Relaxed structures: Pnma Nb2C(100) on I4/m Ba2CaWO6(101)

4 cells of Nb2C(100) on 2 of Ba2CaWO6(101), with [011] along [1-1-1]; the film is strained by +3.4% and −4.0% in the plane and +0.1% along its normal. The learned potential PET-MAD placed the film on the substrate, for up to three pairs of terminations. DFT then relaxed up to 6 Å on each side of the interface, with the rest of the substrate held and the rest of the film rigid, and the same atoms of each slab alone.

The interface (16 Ba, 24 C, 8 Ca, 48 Nb, 48 O and 8 W atoms), relaxed in r2SCAN+rVV10:
152
Lattice="2.9624 5.1322 0 -8.8871 5.1322 0 0 0 50.4" pbc="T T F"
Ca -2.919 1.754 7.636
O -1.496 3.023 8.56
O 1.183 2.422 8.72
O 0.345 5.072 8.673
O -1.655 7.59 8.685
O -5.774 4.977 8.789
Ba -8.71 5.051 8.788
Ba -3.119 5.246 8.905
O -4.398 7.852 8.851
W 0.031 3.427 9.721
W -5.933 3.435 9.781
O -0.244 1.865 10.842
O -4.449 4.07 10.923
O 1.444 4.055 10.877
O -1.266 4.375 10.876
Ba -5.905 6.843 10.949
O -7.19 4.331 10.97
O -3.021 6.987 10.972
Ba -0.035 6.853 11.111
Ca -0.007 0.009 12.241
Ca -2.955 5.131 12.261
Ba -5.925 3.426 13.449
Ba 0 3.426 13.449
O -2.962 3.284 13.549
O -4.605 6.041 13.518
O 1.32 6.041 13.518
O -5.925 8.416 13.549
O -7.321 6.085 13.581
O -1.396 6.085 13.581
W -2.962 1.715 14.658
W -5.925 6.847 14.658
O -1.566 2.477 15.736
O -4.529 7.609 15.736
O -4.282 2.521 15.799
O -5.925 5.278 15.767
O 0 5.278 15.767
O -7.245 7.653 15.799
Ba 0 0.004 15.868
Ba -2.962 5.136 15.868
Ca -5.925 3.425 17.077
Ca 0 3.425 17.077
Ba -2.962 1.714 18.287
Ba -5.925 6.846 18.287
O 0 1.571 18.387
O -1.643 4.329 18.356
O -4.359 4.373 18.419
O 1.566 4.373 18.419
O -2.962 6.704 18.387
O -4.605 9.461 18.356
W 0 0.002 19.497
W -2.962 5.135 19.497
O -1.32 0.808 20.637
O -2.962 3.566 20.605
O -7.491 5.896 20.574
O -4.282 5.941 20.637
O -1.566 5.896 20.574
O -5.925 8.698 20.605
Ba -5.925 3.424 20.706
Ba 0 3.424 20.706
Ca -0.018 6.848 21.94
Ca -5.921 6.856 21.942
O -1.993 7.505 22.949
Ba -2.913 5.081 22.993
Ba -8.82 5.216 23.095
O 1.23 2.544 23.207
O -0.174 4.98 23.198
O -5.905 4.951 23.252
O -1.413 2.625 23.384
O -4.515 7.891 23.417
W -2.909 8.511 24.275
W 0.051 3.5 24.362
O -4.135 3.7 24.914
O 1.53 4.364 25.102
Ba -2.541 1.633 25.586
Ba -5.877 7.391 25.613
O 0.143 2.079 25.745
O -1.246 4.344 25.701
O -6.861 4.405 25.7
O -3.051 7.027 25.658
Ca -3.56 4.931 26.496
Nb -0.914 4.624 27.742
Nb -6.85 4.714 27.696
Nb -2.426 7.31 27.736
Nb 0.476 2.042 27.79
C -0.601 6.574 28.43
C 0.883 3.999 28.491
C -4.988 4.071 28.461
C -6.502 6.625 28.47
Nb -3.099 3.384 29.293
Nb -4.641 6.014 29.313
Nb 1.288 5.966 29.317
Nb -6.096 8.579 29.265
Nb -0.195 3.394 30.447
Nb -7.603 5.97 30.434
Nb -1.694 5.961 30.405
Nb -3.157 8.538 30.404
C -0.626 1.436 31.233
C -2.103 4.011 31.229
C -3.574 6.587 31.23
C -5.06 9.147 31.214
Nb -2.498 2.075 32.085
Nb -3.972 4.644 32.081
Nb 1.96 4.636 32.085
Nb -5.448 7.216 32.079
Nb 0.409 2.043 33.119
Nb -6.997 4.609 33.119
Nb -1.073 4.609 33.119
Nb -2.554 7.176 33.119
C 0.019 0.103 33.979
C -1.462 2.669 33.979
C -2.943 5.235 33.979
C -4.424 7.801 33.979
Nb -3.334 3.298 34.849
Nb -4.815 5.864 34.849
Nb 1.109 5.864 34.849
Nb -6.296 8.43 34.849
Nb -0.373 3.297 35.866
Nb -7.779 5.863 35.866
Nb -1.854 5.863 35.866
Nb -3.335 8.429 35.866
C -4.427 2.67 36.736
C 1.498 2.67 36.736
C -5.908 5.236 36.736
C 0.017 5.236 36.736
Nb -2.557 2.048 37.596
Nb -4.038 4.614 37.596
Nb 1.886 4.614 37.596
Nb -5.519 7.18 37.596
Nb 0.447 2.067 38.608
Nb -6.958 4.633 38.608
Nb -1.034 4.633 38.608
Nb -2.515 7.199 38.608
C -5.092 4.002 39.445
C 0.833 4.002 39.445
C -6.573 6.568 39.445
C -0.649 6.568 39.445
Nb -3.202 3.383 40.278
Nb -4.683 5.949 40.278
Nb 1.242 5.949 40.278
Nb -6.164 8.516 40.278
Nb -0.191 3.418 41.37
Nb -7.597 5.984 41.37
Nb -1.672 5.984 41.37
Nb -3.153 8.551 41.37
C -0.574 1.486 42.226
C -2.055 4.052 42.226
C -3.537 6.618 42.226
C -5.018 9.184 42.226
Nb -2.455 2.108 42.798
Nb -3.936 4.675 42.798
Nb 1.989 4.675 42.798
Nb -5.417 7.241 42.798

The strained slab of Pnma Nb2C(100) alone (24 C and 48 Nb atoms), relaxed in r2SCAN+rVV10:
72
Lattice="2.9624 5.1322 0 -8.8871 5.1322 0 0 0 28" pbc="T T F"
Nb 0.539 2.103 6.49
Nb -6.866 4.67 6.489
Nb -0.941 4.67 6.489
Nb -2.423 7.236 6.49
C -4.978 4.052 7.074
C 0.946 4.052 7.074
C -6.46 6.618 7.074
C -0.535 6.618 7.074
Nb -3.135 3.408 7.939
Nb -4.616 5.974 7.939
Nb 1.308 5.974 7.94
Nb -6.097 8.541 7.939
Nb -0.181 3.404 9.054
Nb -7.587 5.97 9.054
Nb -1.662 5.97 9.054
Nb -3.143 8.536 9.054
C -0.606 1.449 9.871
C -2.087 4.015 9.871
C -3.568 6.581 9.871
C -5.049 9.147 9.871
Nb -2.47 2.085 10.733
Nb -3.951 4.651 10.733
Nb 1.974 4.651 10.733
Nb -5.432 7.217 10.733
Nb 0.426 2.049 11.76
Nb -6.979 4.615 11.76
Nb -1.055 4.615 11.76
Nb -2.536 7.181 11.76
C 0.037 0.109 12.621
C -1.444 2.675 12.621
C -2.925 5.241 12.621
C -4.407 7.807 12.621
Nb -3.316 3.303 13.491
Nb -4.797 5.87 13.491
Nb 1.127 5.87 13.491
Nb -6.279 8.436 13.491
Nb -0.355 3.302 14.507
Nb -7.761 5.868 14.507
Nb -1.837 5.868 14.507
Nb -3.318 8.434 14.507
C -4.409 2.676 15.377
C 1.516 2.676 15.377
C -5.89 5.242 15.377
C 0.035 5.242 15.377
Nb -2.539 2.053 16.238
Nb -4.02 4.62 16.238
Nb 1.904 4.62 16.238
Nb -5.502 7.186 16.238
Nb 0.465 2.073 17.25
Nb -6.941 4.639 17.25
Nb -1.016 4.639 17.25
Nb -2.497 7.205 17.25
C -5.074 4.007 18.087
C 0.85 4.007 18.087
C -6.555 6.573 18.087
C -0.631 6.573 18.087
Nb -3.184 3.389 18.919
Nb -4.665 5.955 18.919
Nb 1.259 5.955 18.919
Nb -6.147 8.521 18.919
Nb -0.173 3.424 20.011
Nb -7.579 5.99 20.011
Nb -1.654 5.99 20.011
Nb -3.135 8.556 20.011
C -0.556 1.492 20.868
C -2.038 4.058 20.868
C -3.519 6.624 20.868
C -5 9.19 20.868
Nb -2.437 2.114 21.44
Nb -3.918 4.68 21.44
Nb 2.006 4.68 21.44
Nb -5.399 7.246 21.44

The interface (16 Ba, 24 C, 8 Ca, 48 Nb, 48 O and 8 W atoms), relaxed in r2SCAN+rVV10:
152
Lattice="2.9624 5.1322 0 -8.8871 5.1322 0 0 0 50.4" pbc="T T F"
Ca -2.919 1.754 7.632
O -1.496 3.023 8.556
O 1.183 2.422 8.716
O 0.345 5.072 8.669
O -1.655 7.59 8.681
O -5.774 4.977 8.785
Ba -8.71 5.051 8.784
O -4.398 7.852 8.846
Ba -3.119 5.246 8.901
W 0.031 3.427 9.716
W -5.933 3.435 9.776
O -0.244 1.865 10.838
O -4.449 4.07 10.919
O 1.444 4.055 10.873
O -1.266 4.375 10.871
Ba -5.905 6.843 10.945
O -7.19 4.331 10.966
O -3.021 6.987 10.968
Ba -0.035 6.853 11.107
Ca -0.007 0.009 12.237
Ca -2.955 5.131 12.256
Ba -5.925 3.426 13.444
Ba 0 3.426 13.444
O -2.962 3.284 13.545
O -4.605 6.041 13.514
O 1.32 6.041 13.514
O -5.925 8.416 13.545
O -7.321 6.085 13.576
O -1.396 6.085 13.576
W -2.962 1.715 14.654
W -5.925 6.847 14.654
O -1.566 2.477 15.732
O -4.529 7.609 15.732
O -4.282 2.521 15.794
O -5.925 5.278 15.763
O 0 5.278 15.763
O -7.245 7.653 15.794
Ba 0 0.004 15.864
Ba -2.962 5.136 15.864
Ca -5.925 3.425 17.073
Ca 0 3.425 17.073
Ba -2.962 1.714 18.283
Ba -5.925 6.846 18.283
O 0 1.571 18.383
O -1.643 4.329 18.352
O -4.359 4.373 18.414
O 1.566 4.373 18.414
O -2.962 6.704 18.383
O -4.605 9.461 18.352
W 0 0.002 19.492
W -2.962 5.135 19.492
O -1.32 0.808 20.632
O -2.962 3.566 20.601
O -7.491 5.896 20.57
O -4.282 5.941 20.632
O -1.566 5.896 20.57
O -5.925 8.698 20.601
Ba -5.925 3.424 20.702
Ba 0 3.424 20.702
Ca -0.022 6.846 21.939
Ca -5.925 6.855 21.937
O -2.007 7.5 22.932
Ba -2.914 5.077 22.985
Ba -8.827 5.215 23.093
O 1.224 2.543 23.2
O -5.907 4.948 23.244
O -0.176 4.976 23.196
O -1.417 2.617 23.387
O -4.524 7.896 23.417
W -2.916 8.506 24.269
W 0.045 3.494 24.363
O -4.137 3.675 24.899
O 1.524 4.351 25.108
Ba -2.54 1.618 25.595
O -3.063 7.008 25.641
Ba -5.88 7.371 25.608
O 0.142 2.066 25.734
O -1.261 4.32 25.701
O -6.839 4.394 25.707
Ca -3.559 4.92 26.465
Nb -6.852 4.715 27.712
Nb -2.412 7.303 27.715
Nb 0.501 2.056 27.779
Nb -0.925 4.635 27.756
C -0.591 6.581 28.436
C 0.89 4.002 28.488
C -4.982 4.071 28.458
C -6.489 6.626 28.466
Nb -3.102 3.385 29.304
Nb -4.612 6.017 29.308
Nb 1.291 5.962 29.312
Nb -6.106 8.566 29.288
Nb -0.124 3.433 30.441
Nb -7.51 6.016 30.431
Nb -1.604 6.016 30.409
Nb -3.062 8.597 30.401
C -4.119 2.845 31.209
C -5.585 5.418 31.212
C 0.313 5.405 31.212
C -7.072 7.983 31.209
Nb -2.256 2.205 32.087
Nb -3.723 4.776 32.076
Nb 2.196 4.784 32.079
Nb -5.202 7.353 32.075
Nb 0.716 2.217 33.107
Nb -6.69 4.783 33.107
Nb -0.765 4.783 33.107
Nb -2.246 7.349 33.107
C -1.155 2.843 33.979
C -8.561 5.409 33.979
C -2.636 5.409 33.979
C -4.117 7.975 33.979
Nb -1.544 0.9 34.838
Nb -3.025 3.466 34.838
Nb -4.506 6.032 34.838
Nb -5.988 8.599 34.838
Nb -0.108 3.427 35.842
Nb -7.514 5.993 35.842
Nb -1.589 5.993 35.842
Nb -3.07 8.559 35.842
C -0.498 1.486 36.703
C -1.979 4.053 36.703
C -3.46 6.619 36.703
C -4.941 9.185 36.703
Nb -2.37 2.115 37.572
Nb -3.851 4.681 37.572
Nb 2.074 4.681 37.572
Nb -5.332 7.247 37.572
Nb 0.592 2.118 38.59
Nb -6.813 4.684 38.59
Nb -0.889 4.684 38.59
Nb -2.37 7.251 38.59
C -4.948 4.05 39.459
C 0.977 4.05 39.459
C -6.429 6.617 39.459
C -0.504 6.617 39.459
Nb -3.025 3.449 40.254
Nb -4.506 6.015 40.254
Nb 1.419 6.015 40.254
Nb -5.987 8.581 40.254
Nb -5.935 3.482 41.34
Nb -0.011 3.482 41.34
Nb -7.416 6.048 41.34
Nb -1.492 6.048 41.34
C -4.096 2.834 42.208
C -5.577 5.4 42.208
C 0.348 5.4 42.208
C -7.058 7.966 42.208
Nb -2.202 2.218 42.788
Nb -3.683 4.784 42.788
Nb 2.242 4.784 42.788
Nb -5.164 7.351 42.788

The strained slab of Pnma Nb2C(100) alone (24 C and 48 Nb atoms), relaxed in r2SCAN+rVV10:
72
Lattice="2.9624 5.1322 0 -8.8871 5.1322 0 0 0 28" pbc="T T F"
Nb 0.469 2.068 6.517
Nb -6.937 4.635 6.517
Nb -1.012 4.635 6.517
Nb -2.493 7.201 6.517
C -5.042 4.018 7.077
C 0.883 4.018 7.077
C -6.523 6.584 7.077
C -0.598 6.584 7.077
Nb -3.201 3.369 7.97
Nb -4.682 5.935 7.97
Nb 1.243 5.935 7.97
Nb -6.163 8.501 7.97
Nb -0.159 3.417 9.069
Nb -7.565 5.983 9.069
Nb -1.64 5.983 9.069
Nb -3.121 8.549 9.069
C -4.159 2.816 9.879
C -5.64 5.382 9.879
C 0.285 5.382 9.879
C -7.121 7.948 9.879
Nb -2.284 2.186 10.746
Nb -3.765 4.753 10.746
Nb 2.159 4.753 10.746
Nb -5.247 7.319 10.746
Nb 0.678 2.19 11.767
Nb -6.728 4.756 11.767
Nb -0.803 4.756 11.767
Nb -2.284 7.322 11.767
C -1.193 2.816 12.639
C -8.599 5.382 12.639
C -2.674 5.382 12.639
C -4.155 7.948 12.639
Nb -3.063 3.439 13.498
Nb -4.544 6.005 13.498
Nb 1.38 6.005 13.498
Nb -6.026 8.572 13.498
Nb -0.146 3.4 14.502
Nb -7.552 5.966 14.502
Nb -1.627 5.966 14.502
Nb -3.108 8.532 14.502
C -0.536 1.459 15.363
C -2.017 4.026 15.363
C -3.498 6.592 15.363
C -4.979 9.158 15.363
Nb -2.408 2.088 16.233
Nb -3.889 4.654 16.233
Nb 2.036 4.654 16.233
Nb -5.37 7.22 16.233
Nb 0.554 2.091 17.25
Nb -6.851 4.657 17.25
Nb -0.927 4.657 17.25
Nb -2.408 7.223 17.25
C -4.986 4.023 18.119
C 0.939 4.023 18.119
C -6.467 6.589 18.119
C -0.542 6.589 18.119
Nb -3.063 3.422 18.914
Nb -4.544 5.988 18.914
Nb 1.381 5.988 18.914
Nb -6.025 8.554 18.914
Nb -5.973 3.455 20
Nb -0.048 3.455 20
Nb -7.455 6.021 20
Nb -1.53 6.021 20
C -4.134 2.807 20.868
C -5.615 5.373 20.868
C 0.31 5.373 20.868
C -7.096 7.939 20.868
Nb -2.24 2.191 21.447
Nb -3.721 4.757 21.447
Nb 2.204 4.757 21.447
Nb -5.202 7.323 21.447
